Relaxed structures from a DFT study of C on O's site next to Ti on Ga's site in Ga2O3 (C2/m)

They can include metastable forms and reference structures, such as a clean host or a free molecule. Learned potentials proposed many of the starting structures, and made any amorphous part.

A periodic cell (CGa67O101Ti, charge +3), relaxed in HSE06:
170
Lattice="-3.3664 -4.563 -11.2802 -1.3865 -12.168 5.6401 -10.8923 6.084 -5.6401" pbc="T T T"
Ga -13.602 1.505 -15.254
Ga -13.576 -1.514 -15.246
O -13.115 -4.546 -13.489
O -13.098 -1.52 -13.481
O -13.088 1.525 -13.497
Ga -10.164 0.02 -12.95
Ga -10.18 -3.028 -12.931
O -9.21 -4.561 -12.627
O -9.19 -1.505 -12.64
Ga -13.469 -6.054 -12.324
Ga -13.412 -3.043 -12.32
Ga -13.38 0.012 -12.333
O -5.408 -4.554 -11.664
O -11.503 0.007 -11.654
O -11.577 -6.06 -11.648
O -11.516 -3.056 -11.629
O -7.439 -6.099 -11.025
O -13.64 -7.607 -10.919
O -13.6 -4.555 -10.925
O -7.462 -3.059 -10.917
O -13.572 -1.526 -10.925
Ga -11.797 -7.605 -10.257
Ga -5.601 -5.993 -10.312
Ga -11.758 -10.659 -10.239
Ga -11.685 -4.586 -10.239
Ga -5.591 -3.025 -10.228
Ga -11.675 -1.553 -10.243
Ga -11.687 1.51 -10.24
O -9.912 -7.631 -10.117
Ga -8.922 -9.129 -9.874
O -9.771 -1.587 -9.88
O -9.765 1.487 -9.939
O -3.75 -6.107 -9.831
O -9.734 -4.671 -9.812
Ga -8.78 -6.227 -9.721
Ga -8.777 -3.113 -9.586
Ga -8.83 -0.052 -9.573
O -12.051 -12.16 -9.066
O -12.058 -9.13 -9.084
O -12.079 -6.087 -9.08
O -5.976 -4.553 -9.085
O -12.019 -3.074 -9.076
O -12.012 -0.025 -9.099
O -11.998 3.031 -9.068
O -5.925 -1.531 -9.042
O -6.384 -7.297 -8.635
C -7.751 -7.271 -8.326
O -8.235 -8.619 -8.177
O -8.338 -12.165 -7.813
O -8.34 -3.045 -7.792
O -8.349 0.021 -7.818
Ga -5.468 -13.672 -7.294
Ga -5.476 -10.622 -7.342
Ga -11.594 -9.116 -7.325
Ga -11.628 -6.06 -7.322
Ga -5.462 -4.561 -7.322
Ga -11.579 -3.053 -7.303
Ga -5.454 -1.53 -7.269
Ga -11.557 -0.026 -7.335
Ga -11.59 3.036 -7.279
O -10.524 -10.603 -7.059
O -10.542 -7.567 -7.101
Ga -5.366 -7.565 -7.067
O -4.494 -12.138 -7.03
O -4.46 -9.116 -7.034
O -4.417 -6.037 -6.964
O -10.543 -4.587 -7.04
O -4.472 -3.056 -7.005
O -10.583 -1.54 -6.996
O -10.618 1.51 -6.979
O -10.624 4.562 -6.982
Ga -8.677 -13.746 -6.684
Ga -2.543 -3.047 -6.697
Ga -8.678 -1.464 -6.663
Ga -8.696 1.54 -6.655
Ga -8.718 -10.826 -6.5
Ti -8.715 -7.59 -6.53
Ga -8.741 -4.355 -6.474
O -6.852 -4.655 -6.057
O -6.805 -13.68 -5.986
O -6.835 -10.588 -6.047
O -12.898 -9.118 -6.014
O -12.924 -6.09 -6.013
O -6.806 -1.528 -5.973
O -6.805 1.533 -5.988
O -6.791 -7.618 -5.873
O -8.902 -6.047 -5.354
O -8.858 -9.173 -5.334
O -2.666 -4.552 -5.282
O -2.694 -1.533 -5.291
O -8.865 0.027 -5.254
O -8.875 3.048 -5.262
O -8.843 -12.217 -5.206
O -8.856 -2.976 -5.186
Ga -13.092 -7.62 -4.603
Ga -6.962 0.03 -4.566
Ga -6.958 3.052 -4.578
Ga -6.939 -12.202 -4.537
Ga -6.902 -9.142 -4.527
Ga -6.893 -6.069 -4.536
Ga -6.937 -2.978 -4.525
O -5.075 -15.223 -4.265
O -5.047 -12.168 -4.276
O -5.01 -9.126 -4.277
O -11.143 -7.618 -4.342
O -5.004 -6.094 -4.255
O -11.178 -4.535 -4.307
O -5.038 -3.053 -4.291
O -11.22 -1.486 -4.266
O -5.046 -0.002 -4.269
O -11.256 1.55 -4.22
Ga -4.082 -13.705 -3.974
Ga -4.032 -10.661 -3.98
Ga -10.215 -9.151 -3.958
Ga -3.999 -7.618 -3.975
Ga -10.253 -6.067 -3.962
Ga -4.018 -4.558 -4.008
Ga -4.049 -1.521 -4.014
Ga -10.219 0.027 -3.971
Ga -10.251 -2.998 -3.924
O -7.31 -4.555 -3.462
O -7.294 -10.65 -3.432
O -7.334 -7.595 -3.416
O -7.3 -1.485 -3.407
O -7.288 1.542 -3.418
O -3.548 -1.536 -2.252
O -3.601 -13.697 -2.21
O -3.595 -10.659 -2.205
O -9.753 -9.123 -2.199
O -3.584 -7.627 -2.204
O -9.769 -6.084 -2.212
O -3.559 -4.568 -2.231
O -9.754 -3.025 -2.18
O -3.579 1.507 -2.223
Ga -6.882 -4.555 -1.672
Ga -6.844 -10.65 -1.638
Ga -6.856 -7.603 -1.634
Ga -6.849 -1.508 -1.634
O -5.857 -12.172 -1.367
O -5.857 -9.122 -1.382
O -5.868 -6.067 -1.372
O -12.005 -4.548 -1.382
O -5.854 -3.048 -1.439
Ga -3.939 -12.178 -1.055
Ga -3.952 -6.106 -1.109
Ga -3.939 -3.041 -1.119
Ga -3.932 -0.012 -1.096
Ga -3.942 -9.147 -1.049
Ga -10.093 -7.602 -1.035
Ga -10.107 -4.561 -1.044
O -2.035 -9.143 -0.371
O -8.208 -7.606 -0.353
O -2.042 -6.125 -0.426
O -8.228 -4.6 -0.388
O -2.032 -3.064 -0.264
O -4.08 -4.551 0.302
O -4.095 -10.655 0.355
O -4.101 -7.602 0.357
O -10.282 -6.102 0.368
Ga -2.176 -4.702 0.86
Ga -2.217 -10.649 1.038
Ga -2.231 -7.637 1.038
O -6.423 -9.12 1.379
O -6.451 -6.115 1.393
Ga -5.445 -10.648 1.644
Ga -5.422 -7.615 1.681
O -2.497 -12.179 2.185
O -2.557 -9.131 2.206
O -2.588 -6.048 2.161
Ga -2.08 -12.16 3.965

A periodic cell (CGa67O101Ti, charge +1), relaxed in HSE06:
170
Lattice="-3.3664 -4.563 -11.2802 -1.3865 -12.168 5.6401 -10.8923 6.084 -5.6401" pbc="T T T"
Ga -13.572 1.514 -15.27
O -13.093 -4.575 -13.478
O -13.107 -1.526 -13.489
O -13.123 1.509 -13.497
Ga -10.209 -3.049 -12.942
Ga -10.204 -0.016 -12.949
O -9.21 -1.535 -12.658
O -9.217 -4.568 -12.65
Ga -13.432 -6.089 -12.31
Ga -13.42 -3.05 -12.325
Ga -13.436 -0.005 -12.329
O -5.41 -4.572 -11.654
O -11.55 -0.003 -11.652
O -11.547 -6.095 -11.611
O -11.547 -3.046 -11.64
O -13.599 -7.611 -10.889
O -7.461 -6.091 -10.925
O -13.588 -4.58 -10.9
O -7.462 -3.051 -10.922
O -13.597 -1.523 -10.92
Ga -11.72 1.526 -10.251
Ga -11.717 -10.636 -10.205
Ga -11.735 -7.603 -10.186
Ga -5.569 -6.092 -10.238
Ga -11.714 -4.569 -10.197
Ga -5.578 -3.05 -10.235
Ga -11.709 -1.519 -10.24
O -3.657 -6.094 -9.929
O -9.794 -4.552 -9.907
O -9.797 -1.522 -9.914
O -9.784 1.526 -9.95
O -9.812 -7.609 -9.841
Ga -8.82 -9.141 -9.674
Ga -8.823 -6.074 -9.674
Ga -8.801 -3.034 -9.62
Ga -8.813 -0.007 -9.628
O -12.065 -12.169 -9.082
O -5.915 -7.612 -9.068
O -5.922 -4.579 -9.08
O -12.054 -3.032 -9.073
O -5.914 -1.529 -9.076
O -12.037 0.014 -9.083
O -11.947 3.085 -9.095
O -11.999 -9.12 -9.012
O -11.997 -6.089 -9.005
O -8.333 -12.184 -7.851
O -8.41 -9.101 -7.86
O -8.412 -6.11 -7.859
O -8.355 0.018 -7.854
O -8.339 -3.026 -7.845
Ga -5.451 -13.692 -7.298
Ga -5.434 -10.662 -7.304
Ga -5.403 -7.617 -7.304
Ga -5.455 -4.567 -7.306
Ga -11.595 -3.025 -7.298
Ga -5.469 -1.521 -7.299
Ga -11.593 0.01 -7.304
Ga -11.58 3.054 -7.296
Ga -11.55 -9.114 -7.213
Ga -11.553 -6.096 -7.209
O -4.45 -12.18 -7.008
O -10.581 -10.688 -7.018
O -4.444 -9.143 -7.006
O -4.459 -6.082 -7.009
O -10.586 -4.522 -7.008
O -4.482 -3.044 -7.012
O -10.602 -1.505 -7.011
O -10.604 1.529 -7.016
O -10.584 4.57 -7.038
Ga -8.683 -13.708 -6.693
Ga -8.683 -10.701 -6.671
Ti -8.635 -7.606 -6.729
Ga -8.692 -4.51 -6.665
Ga -2.578 -3.059 -6.713
Ga -8.692 -1.499 -6.688
Ga -8.698 1.534 -6.699
C -10.636 -7.604 -6.336
O -6.797 -13.698 -6.005
O -6.789 -10.658 -6.023
O -13.011 -9.157 -5.996
O -6.77 -7.61 -6.002
O -13.013 -6.05 -5.991
O -6.801 -4.559 -6.016
O -6.809 -1.511 -5.998
O -6.819 1.544 -6.02
O -8.843 -12.18 -5.273
O -8.757 -9.163 -5.266
O -8.76 -6.05 -5.26
O -2.725 -4.571 -5.272
O -8.852 -3.03 -5.262
O -2.776 -1.518 -5.277
O -8.858 0.008 -5.278
O -8.857 3.049 -5.3
O -10.994 -7.603 -4.85
Ga -13.222 -7.602 -4.665
Ga -6.955 -12.181 -4.592
Ga -6.913 -9.144 -4.564
Ga -6.919 -6.064 -4.556
Ga -6.972 -3.03 -4.584
Ga -6.984 0.008 -4.588
Ga -6.967 3.047 -4.601
O -5.054 -15.219 -4.274
O -5.047 -12.17 -4.274
O -5.022 -9.127 -4.276
O -5.031 -6.087 -4.265
O -11.172 -4.562 -4.298
O -5.068 -3.048 -4.261
O -11.189 -1.515 -4.265
O -5.078 0.014 -4.268
O -11.182 1.52 -4.267
Ga -4.074 -13.696 -3.976
Ga -4.051 -10.656 -3.98
Ga -10.129 -9.174 -4.035
Ga -4.035 -7.606 -3.978
Ga -10.13 -6.03 -4.026
Ga -4.059 -4.557 -3.982
Ga -10.204 -3.029 -3.968
Ga -4.113 -1.513 -3.978
Ga -10.195 0.001 -3.972
Ga -10.189 3.038 -3.985
O -7.285 -10.657 -3.431
O -7.276 -7.604 -3.431
O -7.293 -4.552 -3.416
O -7.306 -1.516 -3.422
O -7.315 1.53 -3.437
O -9.788 -9.088 -2.259
O -3.629 -13.69 -2.201
O -3.618 -10.638 -2.205
O -3.593 -7.601 -2.203
O -9.783 -6.108 -2.248
O -3.587 -4.554 -2.211
O -9.734 -3.051 -2.195
O -3.598 -1.521 -2.218
O -3.587 1.509 -2.216
Ga -6.842 -10.641 -1.652
Ga -6.831 -7.596 -1.65
Ga -6.84 -4.554 -1.639
Ga -6.851 -1.521 -1.646
O -5.871 -12.167 -1.364
O -5.852 -9.12 -1.367
O -5.843 -6.073 -1.366
O -11.985 -4.563 -1.368
O -5.854 -3.036 -1.334
Ga -3.967 -12.153 -1.066
Ga -3.927 -6.082 -1.054
Ga -3.929 -3.039 -1.059
Ga -3.934 -0.002 -1.057
Ga -3.939 -9.121 -1.041
Ga -10.071 -7.599 -1.039
Ga -10.077 -4.564 -1.039
O -2.049 -9.121 -0.363
O -8.194 -7.598 -0.376
O -2.044 -6.077 -0.365
O -2.041 -3.038 -0.37
O -8.192 -4.573 -0.348
O -4.118 -10.632 0.375
O -4.096 -7.6 0.364
O -10.235 -6.073 0.36
O -4.092 -4.558 0.357
Ga -2.219 -10.647 1.035
Ga -2.21 -7.607 1.046
Ga -2.199 -4.568 1.044
O -6.446 -9.119 1.371
O -6.431 -6.096 1.367
Ga -5.465 -10.641 1.657
Ga -5.438 -7.614 1.657
O -2.441 -12.206 2.187
O -2.53 -9.136 2.204
O -2.549 -6.083 2.207
Ga -2.076 -12.167 3.985

A periodic cell (CGa67O101Ti, charge -1), relaxed in HSE06:
170
Lattice="-3.3664 -4.563 -11.2802 -1.3865 -12.168 5.6401 -10.8923 6.084 -5.6401" pbc="T T T"
Ga -13.564 1.514 -15.244
O -13.099 -4.561 -13.494
O -13.109 -1.524 -13.482
O -13.12 1.506 -13.472
Ga -10.202 -3.034 -12.941
Ga -10.207 0.01 -12.933
O -9.222 -4.557 -12.649
O -9.217 -1.512 -12.646
Ga -13.439 -6.082 -12.332
Ga -13.44 -3.047 -12.331
Ga -13.449 -0.009 -12.312
O -11.552 -6.077 -11.659
O -5.428 -4.573 -11.611
O -11.549 -3.041 -11.649
O -11.549 -0.013 -11.639
O -13.606 -7.604 -10.924
O -7.469 -6.091 -10.907
O -13.606 -4.56 -10.937
O -7.46 -3.037 -10.91
O -13.61 -1.531 -10.914
Ga -11.722 -10.638 -10.219
Ga -11.71 -7.602 -10.227
Ga -5.584 -6.093 -10.22
Ga -11.702 -4.566 -10.237
Ga -5.583 -3.049 -10.222
Ga -11.708 -1.523 -10.236
Ga -11.711 1.525 -10.225
O -9.788 -7.613 -9.924
O -3.664 -6.088 -9.9
O -9.781 -4.558 -9.925
O -9.788 -1.523 -9.91
O -9.784 1.513 -9.912
Ga -8.807 -9.129 -9.616
Ga -8.817 -6.087 -9.615
Ga -8.802 -3.042 -9.614
Ga -8.801 -0.004 -9.622
O -12.068 -12.158 -9.064
O -12.053 -9.12 -9.067
O -5.908 -7.62 -9.075
O -11.997 -6.081 -9.104
O -5.92 -4.572 -9.064
O -12.035 -3.044 -9.086
O -5.878 -1.517 -9.071
O -12.037 -0.014 -9.073
O -12.028 2.992 -9.053
O -8.346 -12.17 -7.851
O -8.312 -9.143 -7.852
O -8.311 -6.086 -7.856
O -8.304 -3.032 -7.852
O -8.33 0.002 -7.851
Ga -5.457 -10.662 -7.313
Ga -11.592 -9.106 -7.284
Ga -5.458 -7.622 -7.299
Ga -11.592 -6.082 -7.285
Ga -5.464 -4.579 -7.292
Ga -11.57 -3.05 -7.31
Ga -5.408 -1.516 -7.291
Ga -11.576 -0.009 -7.301
Ga -11.585 3.018 -7.296
O -10.54 -7.622 -7.065
O -10.541 -4.545 -7.061
O -4.465 -12.182 -7.03
O -10.598 -10.641 -7.015
O -4.465 -9.142 -7.024
O -4.475 -6.101 -7.007
O -4.479 -3.068 -6.997
O -10.575 -1.523 -7.024
O -10.582 1.506 -6.992
O -10.596 4.543 -6.976
Ga -8.685 -13.689 -6.689
Ga -8.687 -10.65 -6.692
Ga -8.674 -7.61 -6.704
Ga -8.673 -4.562 -6.703
Ga -2.56 -3.054 -6.662
Ga -8.664 -1.519 -6.694
Ga -8.67 1.517 -6.687
O -6.792 -13.697 -6.022
O -6.797 -10.656 -6.01
O -12.938 -9.158 -6.001
O -6.805 -7.611 -6.007
C -12.961 -6.11 -5.987
O -6.806 -4.571 -5.997
O -6.774 -1.508 -6.008
O -6.78 1.521 -6.006
O -8.842 -12.176 -5.277
O -8.852 -9.139 -5.27
O -8.851 -6.09 -5.284
O -2.721 -4.607 -5.268
O -8.835 -3.023 -5.281
O -8.834 0.005 -5.28
O -8.843 3.039 -5.267
O -2.766 -1.692 -5.193
Ga -6.953 -12.171 -4.604
Ga -6.976 -9.125 -4.591
Ti -13.15 -7.436 -4.613
Ga -6.975 -6.082 -4.592
Ga -6.974 -3.044 -4.59
Ga -6.947 0.006 -4.6
Ga -6.966 3.052 -4.585
O -5.06 -15.236 -4.299
O -5.042 -12.168 -4.303
O -5.067 -9.101 -4.316
O -5.064 -6.079 -4.27
O -11.166 -1.511 -4.279
O -5.042 0.005 -4.257
O -11.178 1.523 -4.27
O -11.192 -7.603 -4.227
O -11.152 -4.542 -4.222
O -5.088 -3.067 -4.243
Ga -4.081 -13.709 -4.018
Ga -4.083 -10.624 -4.036
Ga -10.2 -9.129 -3.973
Ga -4.07 -7.596 -3.984
Ga -10.186 -6.073 -3.985
Ga -4.062 -4.565 -3.979
Ga -10.176 -3.027 -3.976
Ga -4.105 -1.544 -3.951
Ga -10.183 0.007 -3.989
Ga -10.195 3.043 -3.978
O -7.274 -10.654 -3.43
O -7.318 -7.6 -3.437
O -7.333 -4.565 -3.43
O -7.296 -1.512 -3.439
O -7.299 1.524 -3.434
O -3.661 -10.565 -2.272
O -3.68 -13.748 -2.245
O -9.731 -9.127 -2.199
O -3.627 -7.582 -2.211
O -9.738 -6.089 -2.198
O -3.615 -4.558 -2.202
O -9.719 -3.034 -2.199
O -3.633 -1.527 -2.182
O -3.619 1.521 -2.197
Ga -6.803 -10.651 -1.652
Ga -6.863 -7.588 -1.662
Ga -6.853 -4.554 -1.661
Ga -6.842 -1.515 -1.664
O -5.797 -12.164 -1.357
O -5.875 -9.097 -1.375
O -5.869 -6.073 -1.371
O -11.984 -4.569 -1.361
O -5.862 -3.039 -1.371
Ga -3.843 -12.137 -1.164
Ga -3.956 -9.103 -1.04
Ga -10.073 -7.606 -1.039
Ga -3.945 -6.076 -1.045
Ga -10.071 -4.56 -1.049
Ga -3.944 -3.045 -1.033
Ga -3.943 -0.001 -1.041
O -2.037 -9.043 -0.405
O -8.195 -7.594 -0.354
O -2.036 -6.067 -0.374
O -8.191 -4.56 -0.357
O -2.043 -3.045 -0.359
O -4.151 -10.504 0.375
O -4.105 -7.564 0.362
O -10.244 -6.081 0.375
O -4.099 -4.561 0.363
Ga -2.192 -10.662 0.942
Ga -2.193 -7.613 1.023
Ga -2.2 -4.57 1.036
O -6.46 -9.106 1.395
O -6.44 -6.079 1.377
Ga -5.45 -10.626 1.66
Ga -5.446 -7.599 1.654
O -2.509 -9.149 2.166
O -2.533 -6.095 2.19
O -2.633 -12.202 2.33
Ga -2.087 -9.143 3.944
Ga -2.076 -12.182 4.064

A periodic cell (CGa67O101Ti, charge +3), relaxed in DD-r2SCAN (26.5% exact exchange):
170
Lattice="-3.3153 -4.5262 -11.2031 -1.3831 -12.0698 5.6015 -10.7797 6.0349 -5.6015" pbc="T T T"
Ga -13.414 -1.5 -15.14
Ga -13.442 1.493 -15.148
O -12.958 -4.51 -13.398
O -12.943 -1.507 -13.387
O -12.932 1.515 -13.404
Ga -10.052 0.021 -12.863
Ga -10.066 -3.003 -12.845
O -9.079 -1.491 -12.558
O -9.099 -4.524 -12.546
Ga -13.318 -6.007 -12.241
Ga -13.26 -3.02 -12.236
Ga -13.229 0.014 -12.246
O -11.446 -6.012 -11.567
O -5.335 -4.517 -11.576
O -11.371 0.007 -11.57
O -11.384 -3.031 -11.546
O -7.355 -6.049 -10.951
O -13.499 -7.546 -10.851
O -13.455 -4.518 -10.854
O -13.429 -1.512 -10.854
O -7.377 -3.034 -10.847
Ga -11.634 -10.574 -10.172
Ga -11.675 -7.544 -10.19
Ga -5.533 -5.951 -10.234
Ga -11.56 -4.547 -10.171
Ga -5.524 -3.003 -10.158
Ga -11.55 -1.537 -10.173
Ga -11.559 1.5 -10.168
O -9.809 -7.572 -10.044
O -9.657 1.477 -9.87
Ga -8.824 -9.061 -9.807
O -3.698 -6.057 -9.759
O -9.665 -1.573 -9.812
Ga -8.686 -6.177 -9.666
O -9.632 -4.632 -9.745
Ga -8.675 -3.086 -9.522
Ga -8.724 -0.051 -9.51
O -11.933 -12.063 -9.004
O -11.94 -9.057 -9.025
O -11.96 -6.037 -9.021
O -5.916 -4.519 -9.019
O -11.9 -3.048 -9.015
O -5.862 -1.519 -8.981
O -11.892 -0.023 -9.035
O -11.876 3.008 -9.005
O -6.29 -7.257 -8.595
C -7.658 -7.217 -8.282
O -8.14 -8.567 -8.121
O -8.238 -12.066 -7.763
O -8.25 0.021 -7.766
O -8.244 -3.02 -7.742
Ga -5.414 -10.539 -7.289
Ga -11.48 -9.041 -7.279
Ga -11.515 -6.01 -7.275
Ga -5.399 -4.519 -7.271
Ga -11.465 -3.027 -7.254
Ga -11.445 -0.025 -7.282
Ga -5.409 -13.563 -7.245
Ga -5.395 -1.514 -7.221
Ga -11.477 3.012 -7.228
O -10.434 -7.504 -7.061
O -4.436 -12.043 -6.984
O -10.412 -10.515 -7.017
O -4.398 -9.047 -6.985
Ga -5.293 -7.505 -7.022
O -10.433 -4.551 -6.997
O -4.413 -3.027 -6.959
O -10.471 -1.527 -6.95
O -4.359 -5.984 -6.919
O -10.506 1.499 -6.933
O -10.512 4.525 -6.936
Ga -8.582 -13.633 -6.638
Ga -2.504 -3.02 -6.65
Ga -8.585 -1.451 -6.618
Ga -8.602 1.528 -6.611
Ga -8.621 -10.734 -6.465
Ti -8.615 -7.529 -6.492
Ga -8.647 -4.319 -6.434
O -6.757 -10.504 -6.002
O -12.764 -9.043 -5.969
O -12.789 -6.04 -5.967
O -6.774 -4.612 -6.013
O -6.728 -13.569 -5.942
O -6.729 -1.514 -5.931
O -6.729 1.52 -5.944
O -6.706 -7.556 -5.836
O -8.764 -9.101 -5.297
O -8.804 -5.993 -5.318
O -2.662 -1.519 -5.257
O -8.754 -12.117 -5.179
O -2.634 -4.514 -5.248
O -8.767 -2.949 -5.157
O -8.776 0.028 -5.223
O -8.785 3.023 -5.23
Ga -12.96 -7.556 -4.572
Ga -6.87 -12.103 -4.509
Ga -6.831 -9.07 -4.497
Ga -6.823 -6.019 -4.507
Ga -6.867 -2.955 -4.499
Ga -6.891 0.03 -4.537
Ga -6.888 3.027 -4.549
O -11.029 -7.555 -4.313
O -11.066 -4.497 -4.276
O -4.985 -3.029 -4.258
O -5.024 -15.101 -4.23
O -4.995 -12.068 -4.244
O -4.957 -9.052 -4.243
O -4.952 -6.044 -4.224
O -11.109 -1.471 -4.234
O -4.994 -0.003 -4.237
O -11.145 1.541 -4.185
Ga -3.981 -10.574 -3.952
Ga -3.968 -4.522 -3.978
Ga -4 -1.509 -3.985
Ga -4.035 -13.594 -3.946
Ga -10.105 -9.077 -3.932
Ga -3.95 -7.556 -3.946
Ga -10.14 -6.016 -3.936
Ga -10.142 -2.971 -3.899
Ga -10.112 0.03 -3.944
O -7.229 -10.564 -3.408
O -7.267 -7.533 -3.395
O -7.244 -4.516 -3.439
O -7.233 -1.473 -3.386
O -7.223 1.529 -3.395
O -3.554 -13.585 -2.195
O -3.548 -10.572 -2.189
O -9.65 -9.049 -2.184
O -3.537 -7.564 -2.188
O -9.665 -6.035 -2.198
O -3.512 -4.53 -2.214
O -9.649 -3.002 -2.167
O -3.502 -1.522 -2.236
O -3.533 1.496 -2.208
Ga -6.82 -4.516 -1.663
Ga -6.782 -10.562 -1.628
Ga -6.794 -7.54 -1.625
Ga -6.787 -1.495 -1.626
O -5.797 -12.072 -1.361
O -5.798 -9.046 -1.377
O -5.808 -6.016 -1.367
O -11.889 -4.512 -1.375
O -5.794 -3.022 -1.43
Ga -3.91 -6.056 -1.098
Ga -3.898 -3.015 -1.11
Ga -3.891 -0.011 -1.087
Ga -3.899 -12.079 -1.046
Ga -3.901 -9.072 -1.041
Ga -9.996 -7.541 -1.029
Ga -10.01 -4.525 -1.038
O -2.013 -9.068 -0.364
O -2.022 -6.072 -0.412
O -8.149 -4.564 -0.383
O -8.128 -7.544 -0.349
O -2.013 -3.036 -0.26
O -4.06 -10.568 0.35
O -4.047 -4.511 0.301
O -4.067 -7.539 0.35
O -10.189 -6.052 0.361
Ga -2.165 -4.655 0.868
Ga -2.198 -10.562 1.031
Ga -2.214 -7.571 1.031
O -6.369 -9.048 1.371
O -6.4 -6.072 1.382
Ga -5.392 -10.563 1.633
Ga -5.371 -7.556 1.668
O -2.484 -12.08 2.171
O -2.544 -9.055 2.191
O -2.577 -5.998 2.152
Ga -2.075 -12.062 3.939

A periodic cell (CGa67O101Ti, charge +1), relaxed in DD-r2SCAN (26.5% exact exchange):
170
Lattice="-3.3153 -4.5262 -11.2031 -1.3831 -12.0698 5.6015 -10.7797 6.0349 -5.6015" pbc="T T T"
Ga -13.409 1.5 -15.164
O -12.934 -4.539 -13.387
O -12.949 -1.515 -13.397
O -12.964 1.496 -13.404
Ga -10.091 -3.027 -12.854
Ga -10.088 -0.02 -12.861
O -9.102 -4.533 -12.566
O -9.096 -1.525 -12.574
Ga -13.278 -6.042 -12.226
Ga -13.267 -3.027 -12.24
Ga -13.282 -0.006 -12.243
O -5.334 -4.536 -11.569
O -11.411 -3.024 -11.557
O -11.415 -0.005 -11.568
O -11.411 -6.049 -11.529
O -7.371 -6.043 -10.853
O -7.372 -3.027 -10.85
O -13.451 -7.552 -10.82
O -13.44 -4.545 -10.83
O -13.448 -1.512 -10.849
Ga -5.498 -6.044 -10.167
Ga -5.506 -3.027 -10.165
Ga -11.58 -1.508 -10.17
Ga -11.589 1.51 -10.18
Ga -11.588 -10.554 -10.138
Ga -11.604 -7.543 -10.12
Ga -11.584 -4.532 -10.13
O -3.605 -6.046 -9.856
O -9.674 1.512 -9.88
O -9.701 -7.549 -9.765
O -9.684 -4.515 -9.838
O -9.686 -1.511 -9.843
Ga -8.713 -9.07 -9.605
Ga -8.715 -6.025 -9.606
Ga -8.694 -3.01 -9.554
Ga -8.705 -0.007 -9.561
O -11.942 -12.073 -9.019
O -11.878 -9.05 -8.954
O -5.849 -7.551 -9.003
O -5.855 -4.542 -9.016
O -11.931 -3.009 -9.011
O -5.848 -1.518 -9.014
O -11.913 0.012 -9.02
O -11.82 3.059 -9.032
O -11.877 -6.04 -8.948
O -8.23 -12.088 -7.798
O -8.302 -9.037 -7.808
O -8.304 -6.053 -7.806
O -8.235 -3.001 -7.792
O -8.252 0.017 -7.8
Ga -5.371 -10.577 -7.253
Ga -5.338 -7.556 -7.253
Ga -5.391 -4.53 -7.256
Ga -11.474 0.008 -7.253
Ga -5.389 -13.582 -7.247
Ga -11.438 -9.048 -7.17
Ga -11.441 -6.041 -7.166
Ga -11.477 -3 -7.249
Ga -5.407 -1.51 -7.249
Ga -11.461 3.028 -7.246
O -4.39 -12.083 -6.962
O -10.466 -10.605 -6.973
O -4.383 -9.071 -6.96
O -4.398 -6.033 -6.963
O -10.471 -4.485 -6.964
O -4.422 -3.019 -6.966
O -10.485 -1.494 -6.965
O -10.488 1.515 -6.97
O -10.469 4.532 -6.99
Ti -8.541 -7.545 -6.68
Ga -2.537 -3.034 -6.664
Ga -8.6 1.52 -6.652
Ga -8.585 -13.599 -6.646
Ga -8.584 -10.616 -6.626
Ga -8.593 -4.474 -6.621
Ga -8.595 -1.488 -6.641
C -10.529 -7.544 -6.305
O -6.717 -13.589 -5.96
O -6.708 -10.573 -5.976
O -12.872 -9.087 -5.953
O -6.684 -7.549 -5.953
O -6.719 -4.522 -5.969
O -6.729 -1.499 -5.953
O -6.738 1.531 -5.975
O -12.874 -6 -5.948
O -8.764 3.023 -5.266
O -8.749 -12.083 -5.241
O -8.665 -9.093 -5.23
O -8.668 -6 -5.224
O -2.689 -4.535 -5.238
O -8.758 -3.007 -5.231
O -2.734 -1.507 -5.244
O -8.765 0.007 -5.246
O -10.889 -7.543 -4.809
Ga -6.879 -12.084 -4.56
Ga -13.075 -7.542 -4.634
Ga -6.895 -3.007 -4.554
Ga -6.908 0.006 -4.558
Ga -6.892 3.02 -4.569
Ga -6.837 -9.072 -4.532
Ga -6.843 -6.016 -4.525
O -11.059 -4.525 -4.267
O -4.998 -15.098 -4.242
O -4.99 -12.073 -4.242
O -4.965 -9.054 -4.242
O -4.973 -6.039 -4.231
O -5.01 -3.024 -4.228
O -11.075 -1.503 -4.232
O -5.02 0.012 -4.235
O -11.068 1.507 -4.234
Ga -3.996 -10.571 -3.952
Ga -10.024 -9.099 -4.005
Ga -10.026 -5.984 -3.997
Ga -4.005 -4.522 -3.952
Ga -4.055 -1.502 -3.951
Ga -10.078 3.013 -3.956
Ga -4.02 -13.587 -3.948
Ga -3.98 -7.546 -3.949
Ga -10.093 -3.005 -3.942
Ga -10.083 0 -3.944
O -7.214 -10.572 -3.405
O -7.205 -7.544 -3.406
O -7.222 -4.516 -3.392
O -7.236 -1.506 -3.399
O -7.244 1.516 -3.413
O -3.579 -13.58 -2.186
O -3.568 -10.553 -2.189
O -9.683 -9.016 -2.243
O -3.543 -7.541 -2.186
O -9.678 -6.06 -2.233
O -3.536 -4.517 -2.195
O -9.627 -3.028 -2.181
O -3.547 -1.51 -2.203
O -3.537 1.495 -2.201
Ga -6.775 -10.556 -1.64
Ga -6.764 -7.535 -1.639
Ga -6.773 -4.518 -1.629
Ga -6.785 -1.51 -1.637
O -5.808 -12.07 -1.357
O -5.789 -9.047 -1.359
O -5.78 -6.024 -1.359
O -11.864 -4.527 -1.361
O -5.79 -3.012 -1.326
Ga -3.923 -12.057 -1.056
Ga -3.884 -3.015 -1.05
Ga -3.895 -9.049 -1.033
Ga -9.971 -7.539 -1.03
Ga -3.883 -6.033 -1.045
Ga -9.976 -4.529 -1.032
Ga -3.89 -0.004 -1.048
O -2.023 -9.047 -0.356
O -8.111 -7.537 -0.37
O -2.018 -6.028 -0.357
O -2.015 -3.015 -0.362
O -8.107 -4.537 -0.343
O -4.079 -10.548 0.37
O -4.058 -7.539 0.359
O -10.139 -6.026 0.354
O -4.053 -4.521 0.352
Ga -2.198 -10.56 1.029
Ga -2.189 -7.545 1.04
Ga -2.179 -4.531 1.039
O -6.387 -9.047 1.365
O -6.373 -6.05 1.36
Ga -5.408 -10.556 1.647
Ga -5.382 -7.555 1.647
O -2.424 -12.108 2.172
O -2.516 -9.062 2.191
O -2.534 -6.034 2.194
Ga -2.066 -12.069 3.958
